Relaxed structures from a DFT study of the Σ7 (41-50)[0001] symmetric tilt grain boundary in hcp Zr

They can include metastable forms and reference structures, such as a clean host or a free molecule. Learned potentials proposed many of the starting structures, and made any amorphous part.

One form of the boundary (Zr90), relaxed in r2SCAN:
90
Lattice="5.154 0 0 0 14.8708 0 0 0 27.76" pbc="T T T"
Zr 1.284 4.659 0.045
Zr 3.835 11.427 0.203
Zr 1.327 1.258 1.184
Zr 3.876 8.341 1.354
Zr 1.236 13.028 1.424
Zr 1.314 10.022 1.543
Zr 3.84 5.257 1.689
Zr 1.287 6.948 2.904
Zr 3.894 2.359 2.963
Zr 1.293 3.886 3.04
Zr 3.722 14.367 3.001
Zr 3.932 11.311 3.054
Zr 1.314 1.016 4.544
Zr 3.875 5.331 4.544
Zr 3.817 8.345 4.544
Zr 1.224 9.784 4.544
Zr 1.425 12.771 4.544
Zr 1.293 3.886 6.047
Zr 3.932 11.311 6.033
Zr 3.894 2.359 6.124
Zr 3.722 14.367 6.087
Zr 1.287 6.948 6.183
Zr 3.84 5.257 7.398
Zr 1.314 10.022 7.545
Zr 3.876 8.341 7.733
Zr 1.236 13.028 7.663
Zr 1.327 1.258 7.904
Zr 3.835 11.427 8.884
Zr 1.284 4.659 9.042
Zr 3.897 14.526 9.133
Zr 3.879 2.788 9.352
Zr 1.294 7.768 9.511
Zr 3.863 6.099 10.327
Zr 1.28 11.041 10.554
Zr 1.299 14.117 10.797
Zr 3.87 9.191 10.908
Zr 1.288 2.397 11.12
Zr 3.866 12.473 11.847
Zr 1.284 5.68 12.059
Zr 3.855 0.754 12.17
Zr 3.874 3.83 12.413
Zr 1.291 8.772 12.64
Zr 3.86 7.103 13.456
Zr 1.275 12.083 13.615
Zr 1.257 0.345 13.834
Zr 3.87 10.212 13.925
Zr 1.319 3.444 14.083
Zr 3.827 13.613 15.064
Zr 1.278 6.53 15.234
Zr 3.918 1.843 15.304
Zr 3.84 4.849 15.423
Zr 1.314 9.614 15.569
Zr 3.867 7.923 16.784
Zr 1.26 12.511 16.843
Zr 1.432 0.504 16.881
Zr 1.222 3.56 16.934
Zr 3.861 10.985 16.92
Zr 3.729 2.1 18.424
Zr 3.93 5.087 18.424
Zr 1.337 6.526 18.424
Zr 1.279 9.54 18.424
Zr 3.84 13.855 18.424
Zr 1.222 3.56 19.913
Zr 3.861 10.985 19.927
Zr 1.432 0.504 19.967
Zr 1.26 12.511 20.004
Zr 3.867 7.923 20.063
Zr 1.314 9.614 21.278
Zr 3.84 4.849 21.425
Zr 3.918 1.843 21.543
Zr 1.278 6.53 21.613
Zr 3.827 13.613 21.784
Zr 1.319 3.444 22.764
Zr 3.87 10.212 22.922
Zr 1.257 0.345 23.013
Zr 1.275 12.083 23.232
Zr 3.86 7.103 23.391
Zr 1.291 8.772 24.207
Zr 3.874 3.83 24.434
Zr 3.855 0.754 24.677
Zr 1.284 5.68 24.788
Zr 3.866 12.473 25
Zr 1.288 2.397 25.727
Zr 3.87 9.191 25.939
Zr 1.299 14.117 26.05
Zr 1.28 11.041 26.293
Zr 3.863 6.099 26.52
Zr 1.294 7.768 27.336
Zr 3.879 2.788 27.495
Zr 3.897 14.526 27.714

One form of the boundary (Zr88), relaxed in r2SCAN:
88
Lattice="5.154 0 0 0 14.8708 0 0 0 27.0637" pbc="T T T"
Zr 2.59 5.443 0.108
Zr 0.016 10.469 0.089
Zr 2.59 2.315 0.495
Zr 0.018 7.259 0.61
Zr 2.599 13.927 1.335
Zr 0.015 3.994 1.396
Zr 0.008 0.945 1.695
Zr 2.593 10.854 1.907
Zr 2.605 7.641 2.404
Zr 0.03 12.555 2.667
Zr 2.596 4.411 3.103
Zr 0.006 9.364 3.059
Zr 2.579 1.312 3.425
Zr 0.036 6.14 3.675
Zr 0.024 0.058 4.606
Zr 5.068 3.162 4.702
Zr 2.572 9.713 4.822
Zr 2.613 13.006 4.837
Zr 2.683 6.492 5.268
Zr 0.037 11.303 5.737
Zr 5.073 8.345 6.029
Zr 2.658 0.91 6.339
Zr 2.54 3.867 6.63
Zr 5.048 13.927 7.1
Zr 0.005 2.278 7.546
Zr 5.118 5.57 7.531
Zr 2.663 10.597 7.666
Zr 2.553 7.493 7.761
Zr 2.541 13.575 8.693
Zr 5.152 8.747 8.942
Zr 2.571 1.929 9.309
Zr 5.135 11.846 9.265
Zr 2.547 5.12 9.701
Zr 5.126 0.206 9.964
Zr 5.138 3.419 10.461
Zr 2.569 8.381 10.672
Zr 5.132 6.492 11.032
Zr 2.562 11.43 10.972
Zr 2.559 14.694 11.757
Zr 5.141 9.751 11.872
Zr 2.561 3.034 12.279
Zr 5.141 12.879 12.26
Zr 2.558 6.154 12.904
Zr 5.135 1.282 12.996
Zr 5.138 4.402 13.62
Zr 2.564 9.428 13.64
Zr 2.564 12.556 14.027
Zr 5.136 7.612 14.142
Zr 2.555 0.944 14.867
Zr 5.139 10.876 14.928
Zr 5.146 13.925 15.227
Zr 2.561 4.017 15.439
Zr 2.549 7.23 15.936
Zr 5.124 2.316 16.198
Zr 5.148 5.507 16.591
Zr 2.558 10.46 16.635
Zr 2.575 13.559 16.957
Zr 5.118 8.731 17.207
Zr 5.13 14.813 18.138
Zr 0.086 11.709 18.234
Zr 2.541 1.865 18.368
Zr 2.582 5.158 18.354
Zr 2.471 8.379 18.8
Zr 5.117 3.568 19.269
Zr 0.081 6.525 19.561
Zr 2.496 13.961 19.871
Zr 2.614 11.004 20.162
Zr 0.106 0.944 20.631
Zr 0.036 9.301 21.063
Zr 5.149 12.593 21.078
Zr 2.491 4.274 21.197
Zr 2.601 7.378 21.293
Zr 2.613 1.296 22.225
Zr 0.002 6.123 22.474
Zr 0.019 3.025 22.797
Zr 2.583 12.942 22.841
Zr 2.607 9.751 23.233
Zr 0.028 14.665 23.496
Zr 0.016 11.452 23.993
Zr 2.585 6.49 24.204
Zr 2.592 3.441 24.504
Zr 0.022 8.379 24.564
Zr 2.595 0.176 25.289
Zr 0.013 5.12 25.404
Zr 0.013 1.992 25.792
Zr 2.593 11.837 25.811
Zr 2.596 8.717 26.436
Zr 0.019 13.589 26.528

One form of the boundary (Zr158), relaxed in r2SCAN:
158
Lattice="10.308 0 0 5.154 14.8708 0 0 0 24.3107" pbc="T T T"
Zr 6.447 8.946 0.016
Zr 11.592 8.945 0.008
Zr 9.026 0.711 0.617
Zr 3.86 0.671 0.652
Zr 6.45 5.572 0.802
Zr 11.586 5.56 0.797
Zr 1.291 2.462 1.228
Zr 6.441 2.485 1.196
Zr 9.021 12.386 1.389
Zr 14.171 12.408 1.357
Zr 3.876 9.311 1.788
Zr 9.012 9.299 1.782
Zr 11.602 14.2 1.932
Zr 6.436 14.16 1.967
Zr 3.87 5.926 2.577
Zr 9.015 5.925 2.568
Zr 11.6 10.953 2.618
Zr 6.442 10.984 2.665
Zr 6.443 7.781 2.944
Zr 11.597 7.774 2.914
Zr 3.865 2.835 3.004
Zr 9.02 2.842 2.988
Zr 8.946 14.54 3.849
Zr 14.24 14.55 3.827
Zr 11.597 4.52 3.928
Zr 6.442 4.515 3.955
Zr 6.441 1.459 4.242
Zr 1.286 1.485 4.327
Zr 9.05 11.342 4.479
Zr 14.148 11.351 4.47
Zr 3.878 8.129 4.602
Zr 9.007 8.127 4.601
Zr 11.602 13.275 4.924
Zr 6.44 12.99 5.299
Zr 11.598 9.681 5.631
Zr 6.44 9.74 5.712
Zr 3.857 5.039 5.782
Zr 9.028 5.036 5.78
Zr 6.445 6.718 5.914
Zr 11.596 6.746 5.891
Zr 3.875 1.972 5.979
Zr 9.006 1.967 5.977
Zr 1.296 0.543 7.37
Zr 6.445 0.514 7.37
Zr 1.288 3.65 7.37
Zr 6.443 3.693 7.37
Zr 3.804 8.327 7.37
Zr 9.082 8.335 7.37
Zr 4.466 11.332 7.37
Zr 8.414 11.337 7.37
Zr 11.596 11.972 7.37
Zr 9.128 13.949 7.37
Zr 14.076 13.946 7.37
Zr 3.875 1.972 8.761
Zr 9.006 1.967 8.763
Zr 6.445 6.718 8.825
Zr 11.596 6.746 8.849
Zr 3.857 5.039 8.958
Zr 9.028 5.036 8.959
Zr 6.44 9.74 9.028
Zr 11.598 9.681 9.109
Zr 6.44 12.99 9.44
Zr 11.602 13.275 9.816
Zr 3.878 8.129 10.138
Zr 9.007 8.127 10.139
Zr 9.05 11.342 10.261
Zr 14.148 11.351 10.27
Zr 1.286 1.485 10.413
Zr 6.441 1.459 10.497
Zr 6.442 4.515 10.785
Zr 11.597 4.52 10.812
Zr 8.946 14.54 10.891
Zr 14.24 14.55 10.913
Zr 3.865 2.835 11.736
Zr 9.02 2.842 11.751
Zr 6.443 7.781 11.796
Zr 11.597 7.774 11.825
Zr 6.442 10.984 12.075
Zr 11.6 10.953 12.122
Zr 3.87 5.926 12.163
Zr 9.015 5.925 12.171
Zr 6.436 14.16 12.773
Zr 11.602 14.2 12.808
Zr 3.876 9.311 12.952
Zr 9.012 9.299 12.957
Zr 9.021 12.386 13.351
Zr 14.171 12.408 13.383
Zr 1.291 2.462 13.512
Zr 6.441 2.485 13.544
Zr 6.45 5.572 13.938
Zr 11.586 5.56 13.943
Zr 3.86 0.671 14.087
Zr 9.026 0.711 14.122
Zr 6.447 8.946 14.724
Zr 11.592 8.945 14.732
Zr 3.862 3.918 14.773
Zr 9.02 3.886 14.82
Zr 3.865 7.097 15.07
Zr 9.019 7.09 15.099
Zr 6.442 12.029 15.144
Zr 11.598 12.036 15.159
Zr 1.222 0.321 15.982
Zr 6.516 0.33 16.004
Zr 3.865 10.351 16.083
Zr 9.02 10.355 16.11
Zr 9.021 13.411 16.398
Zr 14.176 13.386 16.482
Zr 1.314 3.52 16.625
Zr 6.412 3.529 16.634
Zr 6.455 6.744 16.756
Zr 11.584 6.742 16.757
Zr 3.86 1.596 17.079
Zr 9.022 1.88 17.455
Zr 3.864 5.19 17.786
Zr 9.022 5.131 17.868
Zr 6.434 9.835 17.936
Zr 11.605 9.832 17.938
Zr 3.866 8.125 18.047
Zr 9.017 8.153 18.07
Zr 6.456 12.904 18.132
Zr 11.587 12.899 18.134
Zr 1.386 0.925 19.525
Zr 6.334 0.921 19.525
Zr 3.866 2.899 19.525
Zr 7.048 3.534 19.525
Zr 10.996 3.539 19.525
Zr 6.38 6.536 19.525
Zr 11.658 6.543 19.525
Zr 9.019 11.178 19.525
Zr 14.174 11.221 19.525
Zr 14.166 14.328 19.525
Zr 9.017 14.357 19.525
Zr 6.456 12.904 20.918
Zr 11.587 12.899 20.916
Zr 3.866 8.125 21.004
Zr 9.017 8.153 20.981
Zr 6.434 9.835 21.115
Zr 11.605 9.832 21.113
Zr 9.022 5.131 21.183
Zr 3.864 5.19 21.264
Zr 9.022 1.88 21.596
Zr 3.86 1.596 21.971
Zr 6.455 6.744 22.294
Zr 11.584 6.742 22.293
Zr 1.314 3.52 22.425
Zr 6.412 3.529 22.416
Zr 14.176 13.386 22.568
Zr 9.021 13.411 22.653
Zr 9.02 10.355 22.94
Zr 6.516 0.33 23.046
Zr 3.865 10.351 22.967
Zr 1.222 0.321 23.068
Zr 6.442 12.029 23.907
Zr 11.598 12.036 23.891
Zr 3.865 7.097 23.981
Zr 9.019 7.09 23.951
Zr 9.02 3.886 24.23
Zr 3.862 3.918 24.277

One form of the boundary (Zr84), relaxed in r2SCAN:
84
Lattice="5.154 0 0 0 14.8708 0 0 0 25.6184" pbc="T T T"
Zr 5.15 10.335 0.11
Zr 2.573 8.218 0.207
Zr 2.577 4.849 0.252
Zr 2.576 1.627 0.379
Zr 2.578 13.421 0.802
Zr 5.151 6.384 0.933
Zr 0.003 3.25 1.107
Zr 5.15 0.258 1.43
Zr 2.583 10.705 1.976
Zr 0.024 8.864 2.613
Zr 0.008 12.437 2.768
Zr 2.573 6.622 3.035
Zr 2.584 3.242 3.133
Zr 2.561 14.833 3.39
Zr 0.003 4.872 3.81
Zr 0.011 1.81 3.997
Zr 2.566 9.245 4.609
Zr 2.574 12.308 4.796
Zr 0.016 7.397 5.216
Zr 5.147 10.677 5.473
Zr 0.004 14.057 5.571
Zr 2.569 5.001 5.838
Zr 2.553 1.429 5.993
Zr 5.148 3.269 6.63
Zr 2.581 7.693 7.176
Zr 2.574 10.686 7.498
Zr 2.58 13.819 7.673
Zr 5.153 5.985 7.804
Zr 0.001 9.062 8.227
Zr 0.004 0.783 8.399
Zr 0 12.285 8.354
Zr 2.581 2.9 8.496
Zr 2.577 5.767 9.623
Zr 0.002 3.923 9.853
Zr 2.577 8.742 10.202
Zr 2.576 11.958 10.354
Zr 2.578 0.384 10.513
Zr 0.001 7.052 10.902
Zr 5.153 10.349 11.061
Zr 0 13.565 11.213
Zr 2.579 3.513 11.562
Zr 0 1.668 11.792
Zr 0.004 4.536 12.92
Zr 2.581 6.653 13.016
Zr 2.577 10.022 13.061
Zr 2.578 13.244 13.188
Zr 2.576 1.45 13.611
Zr 0.003 8.487 13.742
Zr 5.151 11.621 13.917
Zr 0.004 14.613 14.239
Zr 2.571 4.166 14.785
Zr 5.13 6.006 15.422
Zr 5.146 2.434 15.577
Zr 2.581 8.249 15.844
Zr 2.57 11.629 15.942
Zr 2.593 0.038 16.199
Zr 5.151 9.999 16.619
Zr 5.143 13.061 16.806
Zr 2.588 5.626 17.418
Zr 2.58 2.563 17.606
Zr 5.138 7.474 18.025
Zr 0.007 4.194 18.282
Zr 5.15 0.814 18.38
Zr 2.585 9.87 18.647
Zr 2.601 13.442 18.802
Zr 0.006 11.602 19.439
Zr 2.573 7.178 19.985
Zr 2.58 4.185 20.308
Zr 2.574 1.051 20.482
Zr 0.001 8.885 20.613
Zr 5.153 5.809 21.036
Zr 0 2.586 21.163
Zr 5.15 14.088 21.208
Zr 2.573 11.971 21.305
Zr 2.577 9.104 22.432
Zr 5.152 10.948 22.662
Zr 2.577 6.129 23.011
Zr 2.578 2.913 23.164
Zr 2.576 14.487 23.322
Zr 5.153 7.819 23.711
Zr 0.001 4.522 23.87
Zr 0 1.306 24.023
Zr 2.575 11.358 24.371
Zr 0 13.202 24.601

One form of the boundary (Zr82), relaxed in r2SCAN:
82
Lattice="5.154 0 0 0 14.8708 0 0 0 25.2641" pbc="T T T"
Zr 3.866 4.346 0.101
Zr 1.289 6.02 0.931
Zr 3.866 1.118 0.965
Zr 3.866 12.776 1.309
Zr 1.289 2.904 1.554
Zr 3.866 9.65 1.686
Zr 1.289 14.537 2.133
Zr 3.866 6.374 2.686
Zr 1.289 11.273 2.663
Zr 1.289 8.241 3.05
Zr 3.866 3.31 3.278
Zr 3.866 0.042 3.79
Zr 1.289 4.971 4.088
Zr 3.866 11.69 4.407
Zr 1.289 1.829 4.615
Zr 3.866 8.572 4.763
Zr 1.289 13.433 4.968
Zr 3.866 5.412 5.913
Zr 1.289 10.154 5.969
Zr 1.289 7.16 6.109
Zr 3.866 2.275 6.295
Zr 3.866 14.004 6.527
Zr 1.289 3.928 7.493
Zr 1.289 0.821 7.691
Zr 3.866 8.213 7.696
Zr 3.866 11.165 7.774
Zr 1.289 12.622 7.877
Zr 3.866 5.266 9.158
Zr 1.289 6.702 9.162
Zr 3.866 2.399 9.269
Zr 1.289 9.732 9.316
Zr 3.866 14.207 9.271
Zr 3.866 8.084 10.567
Zr 1.289 12.761 10.715
Zr 1.289 0.964 10.847
Zr 3.866 11.115 10.939
Zr 1.289 4.067 10.977
Zr 3.866 14.153 12.012
Zr 3.866 2.462 12.245
Zr 1.289 7.462 12.226
Zr 3.866 5.604 12.489
Zr 1.289 10.524 12.733
Zr 3.866 8.851 13.563
Zr 1.289 13.753 13.597
Zr 1.289 2.095 13.941
Zr 3.866 11.967 14.186
Zr 1.289 5.221 14.318
Zr 3.866 0.334 14.765
Zr 3.866 3.598 15.295
Zr 1.289 8.497 15.318
Zr 3.866 6.63 15.682
Zr 1.289 11.561 15.91
Zr 1.289 14.829 16.422
Zr 3.866 9.9 16.72
Zr 1.289 3.181 17.04
Zr 3.866 13.042 17.247
Zr 1.289 6.299 17.395
Zr 3.866 1.438 17.6
Zr 1.289 9.459 18.545
Zr 3.866 4.717 18.601
Zr 3.866 7.71 18.741
Zr 1.289 12.595 18.927
Zr 1.289 0.867 19.159
Zr 3.866 10.943 20.125
Zr 1.289 6.658 20.328
Zr 3.866 14.05 20.323
Zr 1.289 3.706 20.406
Zr 3.866 2.249 20.509
Zr 3.866 8.169 21.794
Zr 1.289 9.604 21.79
Zr 1.289 0.664 21.903
Zr 3.866 5.139 21.948
Zr 1.289 12.472 21.901
Zr 1.289 6.787 23.199
Zr 3.866 2.11 23.347
Zr 3.866 13.907 23.479
Zr 1.289 3.756 23.571
Zr 3.866 10.804 23.609
Zr 1.289 0.718 24.644
Zr 3.866 7.408 24.858
Zr 1.289 12.409 24.878
Zr 1.289 9.267 25.121

One form of the boundary (Zr84), relaxed in r2SCAN:
84
Lattice="5.154 0 0 0 14.8708 0 0 0 25.9265" pbc="T T T"
Zr 2.572 14.551 0.407
Zr 2.576 11.446 0.753
Zr 5.145 1.416 0.972
Zr 2.58 8.209 0.969
Zr 5.153 13.141 1.443
Zr 2.579 4.732 1.714
Zr 0 9.885 1.673
Zr 0 6.67 2.017
Zr 2.579 1.764 2.688
Zr 0.003 3.569 3.107
Zr 2.579 13.527 3.334
Zr 2.577 10.297 3.624
Zr 0.005 0.398 4
Zr 2.582 7.038 3.977
Zr 0 12.01 4.353
Zr 0.002 8.779 4.643
Zr 2.58 3.867 4.87
Zr 0.002 5.671 5.289
Zr 2.577 0.765 5.96
Zr 0.002 2.704 6.263
Zr 2.577 12.421 6.304
Zr 2.576 9.165 6.533
Zr 2.568 6.019 7.005
Zr 0.003 14.097 7.007
Zr 5.153 10.861 7.224
Zr 5.149 7.755 7.57
Zr 2.577 3.134 8.042
Zr 5.144 5.081 8.943
Zr 0.023 1.689 9.059
Zr 2.578 10.872 9.136
Zr 2.582 14.261 9.16
Zr 2.615 7.47 9.527
Zr 5.15 9.364 10.04
Zr 0.01 12.397 9.976
Zr 2.581 1.929 10.9
Zr 2.567 4.962 10.964
Zr 5.116 0.035 11.413
Zr 5.153 3.437 11.804
Zr 5.149 6.826 11.78
Zr 2.554 9.125 11.881
Zr 2.587 12.517 11.997
Zr 0 10.569 12.898
Zr 2.582 0.32 13.37
Zr 2.578 3.425 13.716
Zr 2.574 6.662 13.933
Zr 0.009 13.455 13.935
Zr 0.001 1.73 14.407
Zr 0 4.985 14.636
Zr 2.575 10.139 14.677
Zr 0 8.201 14.98
Zr 2.575 13.107 15.651
Zr 5.151 11.302 16.07
Zr 2.575 1.344 16.297
Zr 2.577 4.574 16.588
Zr 2.572 7.833 16.94
Zr 5.149 14.473 16.963
Zr 0 2.861 17.316
Zr 5.152 6.092 17.606
Zr 2.574 11.004 17.833
Zr 5.152 9.2 18.252
Zr 2.577 14.106 18.923
Zr 5.152 12.167 19.227
Zr 2.577 2.45 19.268
Zr 2.578 5.706 19.497
Zr 5.151 0.773 19.971
Zr 2.586 8.852 19.968
Zr 0.001 4.01 20.187
Zr 0.005 7.115 20.534
Zr 2.577 11.737 21.005
Zr 0.01 9.79 21.906
Zr 5.131 13.181 22.022
Zr 2.572 0.609 22.123
Zr 2.576 3.999 22.099
Zr 2.539 7.401 22.491
Zr 5.144 2.474 22.94
Zr 0.004 5.507 23.004
Zr 2.587 9.909 23.927
Zr 2.573 12.942 23.863
Zr 0.038 14.836 24.376
Zr 0.005 8.045 24.743
Zr 2.6 5.746 24.844
Zr 0.001 11.434 24.767
Zr 2.567 2.354 24.96
Zr 0 4.301 25.862

The cleaved cell (Zr90, net moment 4.9 μB), relaxed in r2SCAN:
90
Lattice="5.154 0 0 0 14.8708 0 0 0 40.7595" pbc="T T F"
Zr 1.289 3.681 6.839
Zr 1.289 6.668 7.304
Zr 3.866 1.704 7.434
Zr 3.866 4.957 7.891
Zr 1.289 10.016 7.91
Zr 3.866 8.208 8.445
Zr 1.289 13.351 8.404
Zr 3.866 11.47 9.037
Zr 1.289 1.505 9.15
Zr 1.289 4.75 9.746
Zr 3.866 14.661 9.692
Zr 1.289 7.915 10.225
Zr 3.866 2.947 10.295
Zr 1.289 11.142 10.78
Zr 3.866 6.15 10.887
Zr 3.866 9.331 11.446
Zr 1.289 14.244 11.486
Zr 1.289 2.584 12.136
Zr 3.866 12.466 12.12
Zr 3.866 0.812 12.72
Zr 1.289 5.799 12.726
Zr 3.866 4.016 13.325
Zr 1.289 8.991 13.285
Zr 3.866 7.211 13.932
Zr 1.289 12.139 13.932
Zr 1.289 0.453 14.558
Zr 3.866 10.369 14.553
Zr 1.289 3.66 15.177
Zr 3.866 13.557 15.163
Zr 3.866 1.881 15.776
Zr 1.289 6.861 15.777
Zr 3.866 5.076 16.393
Zr 1.289 10.026 16.389
Zr 3.866 8.256 17.021
Zr 1.289 13.207 17.006
Zr 1.289 1.528 17.62
Zr 3.866 11.442 17.625
Zr 1.289 4.722 18.233
Zr 3.866 14.629 18.231
Zr 3.866 2.945 18.843
Zr 1.289 7.901 18.854
Zr 3.866 6.13 19.465
Zr 1.289 11.081 19.462
Zr 3.866 9.314 20.08
Zr 1.289 14.27 20.072
Zr 1.289 2.587 20.679
Zr 3.866 12.503 20.688
Zr 3.866 0.82 21.298
Zr 1.289 5.772 21.295
Zr 3.866 4 21.905
Zr 1.289 8.957 21.917
Zr 3.866 7.18 22.526
Zr 1.289 12.144 22.528
Zr 1.289 0.46 23.134
Zr 3.866 10.374 23.139
Zr 1.289 3.646 23.739
Zr 3.866 13.565 23.753
Zr 3.866 1.876 24.371
Zr 1.289 6.826 24.367
Zr 3.866 5.041 24.982
Zr 1.289 10.021 24.984
Zr 3.866 8.241 25.583
Zr 1.289 13.215 25.597
Zr 1.289 1.532 26.207
Zr 3.866 11.448 26.201
Zr 1.289 4.691 26.828
Zr 3.866 14.633 26.827
Zr 1.289 7.886 27.435
Zr 3.866 2.91 27.474
Zr 3.866 6.102 28.034
Zr 1.289 11.089 28.039
Zr 3.866 9.318 28.624
Zr 1.289 14.306 28.639
Zr 1.289 2.57 29.313
Zr 3.866 12.528 29.273
Zr 1.289 5.751 29.873
Zr 3.866 0.759 29.979
Zr 3.866 3.987 30.535
Zr 1.289 8.954 30.464
Zr 3.866 7.152 31.013
Zr 1.289 12.111 31.067
Zr 3.866 10.396 31.609
Zr 1.289 0.432 31.722
Zr 1.289 3.693 32.314
Zr 3.866 13.421 32.356
Zr 3.866 1.886 32.849
Zr 1.289 6.944 32.869
Zr 1.289 10.198 33.325
Zr 3.866 5.233 33.455
Zr 3.866 8.221 33.92

The cleaved cell (Zr90, net moment 1.4 μB), relaxed in r2SCAN:
90
Lattice="5.154 0 0 0 14.8708 0 0 0 40.7595" pbc="T T F"
Zr 1.289 0.862 7.073
Zr 3.867 10.221 7.229
Zr 1.289 3.815 7.541
Zr 3.867 13.661 7.618
Zr 1.29 7.479 8.052
Zr 3.866 2.108 8.157
Zr 3.865 5.389 8.746
Zr 1.29 10.378 8.865
Zr 1.289 13.565 9.338
Zr 3.866 8.544 9.481
Zr 1.289 1.911 9.997
Zr 3.866 11.782 9.963
Zr 1.288 5.158 10.356
Zr 3.866 0.063 10.528
Zr 3.865 3.307 11.163
Zr 1.289 8.212 11.209
Zr 3.865 6.382 11.838
Zr 1.289 11.409 11.795
Zr 3.866 9.631 12.449
Zr 1.289 14.597 12.372
Zr 1.289 2.976 12.977
Zr 3.866 12.827 13.032
Zr 3.866 1.156 13.582
Zr 1.289 6.076 13.616
Zr 3.866 4.307 14.274
Zr 1.289 9.283 14.255
Zr 3.866 7.498 14.858
Zr 1.289 12.474 14.858
Zr 1.289 0.809 15.437
Zr 3.866 10.697 15.487
Zr 1.289 3.975 16.092
Zr 3.866 13.898 16.079
Zr 3.866 2.191 16.708
Zr 1.289 7.156 16.693
Zr 3.866 5.387 17.328
Zr 1.289 10.348 17.319
Zr 3.866 8.573 17.929
Zr 1.289 13.543 17.916
Zr 1.289 1.842 18.534
Zr 3.866 11.766 18.541
Zr 3.866 0.076 19.162
Zr 1.289 5.029 19.156
Zr 3.866 3.258 19.771
Zr 1.289 8.213 19.766
Zr 3.866 6.441 20.386
Zr 1.289 11.409 20.374
Zr 3.866 9.637 20.993
Zr 1.289 14.592 20.989
Zr 1.289 2.903 21.598
Zr 3.866 12.82 21.604
Zr 3.866 1.137 22.225
Zr 1.289 6.084 22.219
Zr 3.866 4.307 22.844
Zr 1.289 9.277 22.831
Zr 3.866 7.502 23.441
Zr 1.289 12.463 23.432
Zr 1.289 0.788 24.052
Zr 3.866 10.694 24.066
Zr 1.288 3.952 24.681
Zr 3.866 13.875 24.667
Zr 3.865 2.17 25.323
Zr 1.288 7.153 25.273
Zr 3.865 5.376 25.901
Zr 1.288 10.351 25.901
Zr 3.865 8.567 26.504
Zr 1.289 13.543 26.485
Zr 3.866 11.774 27.143
Zr 1.288 1.823 27.177
Zr 1.288 5.022 27.727
Zr 3.865 0.003 27.782
Zr 1.288 8.218 28.311
Zr 3.865 3.253 28.387
Zr 1.289 11.467 28.922
Zr 3.865 6.441 28.964
Zr 3.865 9.638 29.55
Zr 1.289 14.543 29.596
Zr 1.288 2.916 30.231
Zr 3.866 12.692 30.403
Zr 3.865 1.068 30.762
Zr 1.288 6.067 30.797
Zr 1.288 9.306 31.279
Zr 3.865 4.285 31.422
Zr 3.865 7.472 31.894
Zr 1.289 12.461 32.014
Zr 1.288 0.871 32.602
Zr 3.865 10.371 32.708
Zr 1.288 4.189 33.142
Zr 3.865 14.035 33.219
Zr 1.287 7.629 33.53
Zr 3.865 2.117 33.687

The cleaved cell (Zr90, net moment 0.8 μB), relaxed in r2SCAN under constraints:
90
Lattice="5.154 0 0 0 14.8708 0 0 0 40.7595" pbc="T T F"
Zr 3.866 10.519 7.045
Zr 1.288 3.77 7.274
Zr 3.862 13.503 7.526
Zr 3.871 1.848 7.843
Zr 1.283 6.861 7.79
Zr 3.864 5.115 8.411
Zr 1.286 9.972 8.672
Zr 3.862 8.287 9.014
Zr 1.286 13.005 9.069
Zr 1.295 1.3 9.334
Zr 3.864 11.484 9.9
Zr 1.288 4.683 10.178
Zr 3.871 14.633 10.276
Zr 3.87 2.836 10.666
Zr 1.287 7.794 10.799
Zr 3.865 6.069 11.487
Zr 1.289 11.031 11.698
Zr 1.29 14.118 12.05
Zr 3.868 9.195 12.123
Zr 1.289 2.409 12.389
Zr 3.865 12.473 13.066
Zr 1.284 5.68 13.277
Zr 3.855 0.754 13.388
Zr 3.874 3.83 13.631
Zr 1.29 8.772 13.859
Zr 3.859 7.103 14.674
Zr 1.274 12.083 14.833
Zr 1.257 0.345 15.052
Zr 3.87 10.211 15.144
Zr 1.32 3.444 15.301
Zr 3.827 13.613 16.282
Zr 3.917 1.843 16.522
Zr 1.277 6.53 16.452
Zr 3.839 4.849 16.641
Zr 1.314 9.614 16.788
Zr 3.866 7.923 18.002
Zr 1.432 0.504 18.099
Zr 3.861 10.985 18.138
Zr 1.259 12.512 18.062
Zr 1.221 3.56 18.153
Zr 3.728 2.1 19.642
Zr 3.93 5.087 19.642
Zr 1.337 6.526 19.642
Zr 1.278 9.54 19.642
Zr 3.84 13.855 19.642
Zr 1.221 3.56 21.131
Zr 3.861 10.985 21.146
Zr 1.432 0.504 21.185
Zr 1.259 12.512 21.222
Zr 3.866 7.923 21.282
Zr 1.314 9.614 22.496
Zr 3.839 4.849 22.643
Zr 3.917 1.843 22.762
Zr 1.277 6.53 22.831
Zr 3.827 13.613 23.002
Zr 1.32 3.444 23.982
Zr 3.87 10.211 24.14
Zr 1.257 0.345 24.231
Zr 1.274 12.083 24.451
Zr 3.859 7.103 24.61
Zr 1.29 8.772 25.425
Zr 3.874 3.83 25.653
Zr 3.855 0.754 25.895
Zr 1.284 5.68 26.006
Zr 3.865 12.473 26.218
Zr 1.286 2.426 26.818
Zr 3.868 9.202 27.192
Zr 1.286 14.101 27.201
Zr 1.289 11.069 27.655
Zr 3.866 6.073 27.804
Zr 3.872 2.769 28.542
Zr 1.288 7.82 28.497
Zr 3.87 14.418 28.878
Zr 1.29 4.615 29.071
Zr 3.868 11.413 29.458
Zr 1.295 1.341 29.76
Zr 3.864 8.161 30.299
Zr 1.289 13.222 30.574
Zr 1.289 10.043 30.773
Zr 3.865 5.006 30.902
Zr 3.869 1.695 31.427
Zr 1.287 6.791 31.517
Zr 1.289 3.581 32.006
Zr 3.865 13.445 31.971
Zr 3.863 10.254 32.557
Zr 1.289 0.668 32.873
Zr 3.864 6.905 33.216
Zr 1.283 11.875 33.325
Zr 3.866 3.449 33.64
Zr 1.285 8.971 33.715
